Relaxed crystal structures

Te2SeO9 (P-3c1), relaxed in r2SCAN+rVV10:
{"group": "P-3c1", "cell": {"a": 4.8, "c": 12.787}, "sites": [["Se", "2b", 0, 0, 0], ["Te", "4d", "1/3", "2/3", 0.1627], ["O", "6f", 0.3561, 0, 0.25], ["O", "12g", 0.3022, 0.3163, 0.0792]]}

TeO2F2 (P21/c), relaxed in r2SCAN+rVV10:
{"group": "P2_1/c", "cell": {"a": 5.493, "b": 4.79, "c": 5.189, "beta": 115.46}, "sites": [["Te", "2a", 0, 0, 0], ["O", "4e", 0.8824, 0.3161, 0.1413], ["F", "4e", 0.3447, 0.1444, 0.1306]]}

Sc2O2Te (P63/mmc), relaxed in r2SCAN+rVV10:
{"group": "P6_3/mmc", "cell": {"a": 3.656, "c": 13.576}, "sites": [["Sc", "4f", "1/3", "2/3", 0.4054], ["O", "4f", "1/3", "2/3", 0.5601], ["Te", "2b", 0, 0, 0.25]]}
